Relaxed crystal structures

BaSrGe3 (Cmcm), relaxed in r2SCAN:
{"group": "Cmcm", "cell": {"a": 4.909, "b": 27.798, "c": 4.208}, "sites": [["Ba", "4c", 0, 0.0745, 0.25], ["Sr", "4c", 0, 0.7976, 0.25], ["Ge", "4c", 0, 0.3757, 0.25], ["Ge", "4c", 0, 0.4747, 0.25], ["Ge", "4c", 0, 0.6791, 0.25]]}

SrCoGe3 (I4mm), relaxed in r2SCAN:
{"group": "I4mm", "cell": {"a": 4.353, "c": 9.905}, "sites": [["Sr", "2a", 0, 0, 0], ["Co", "2a", 0, 0, 0.6555], ["Ge", "2a", 0, 0, 0.4238], ["Ge", "4b", 0, 0.5, 0.2499]]}

SrRuGe3 (I4mm), relaxed in r2SCAN:
{"group": "I4mm", "cell": {"a": 4.47, "c": 10.153}, "sites": [["Sr", "2a", 0, 0, 0], ["Ru", "2a", 0, 0, 0.6516], ["Ge", "2a", 0, 0, 0.4171], ["Ge", "4b", 0, 0.5, 0.2536]]}

SrRhGe3 (I4mm), relaxed in r2SCAN:
{"group": "I4mm", "cell": {"a": 4.454, "c": 10.134}, "sites": [["Sr", "2a", 0, 0, 0], ["Rh", "2a", 0, 0, 0.649], ["Ge", "2a", 0, 0, 0.4096], ["Ge", "4b", 0, 0.5, 0.2532]]}

FeRuGe3 (P-4c2), relaxed in r2SCAN:
{"group": "P-4c2", "cell": {"a": 5.642, "c": 9.119}, "sites": [["Fe", "2b", 0.5, 0.5, 0.25], ["Fe", "2c", 0, 0, 0], ["Ru", "4i", 0, 0.5, 0.1242], ["Ge", "4f", 0.1722, 0.1722, 0.75], ["Ge", "8j", 0.3486, 0.2194, 0.0904]]}

RuRhGe3 (P-4c2), relaxed in r2SCAN:
{"group": "P-4c2", "cell": {"a": 5.779, "c": 9.297}, "sites": [["Rh", "2b", 0.5, 0.5, 0.25], ["Rh", "2c", 0, 0, 0], ["Ru", "4i", 0, 0.5, 0.1252], ["Ge", "4f", 0.1715, 0.1715, 0.75], ["Ge", "8j", 0.3462, 0.2146, 0.0862]]}

SrRhGe3 (Cmmm), relaxed in r2SCAN:
{"group": "Cmmm", "cell": {"a": 4.246, "b": 22.45, "c": 4.439}, "sites": [["Sr", "4j", 0, 0.3312, 0.5], ["Rh", "4i", 0, 0.1059, 0], ["Ge", "4j", 0, 0.0545, 0.5], ["Ge", "4i", 0, 0.2164, 0], ["Ge", "4i", 0, 0.4453, 0]]}

SrRhGe3 (P4/nmm), relaxed in r2SCAN:
{"group": "P4/nmm", "origin": 2, "cell": {"a": 4.474, "c": 10.373}, "sites": [["Sr", "2c", 0.25, 0.25, 0.2407], ["Rh", "2a", 0.75, 0.25, 0], ["Ge", "2b", 0.75, 0.25, 0.5], ["Ge", "2c", 0.25, 0.25, 0.895], ["Ge", "2c", 0.25, 0.25, 0.6273]]}
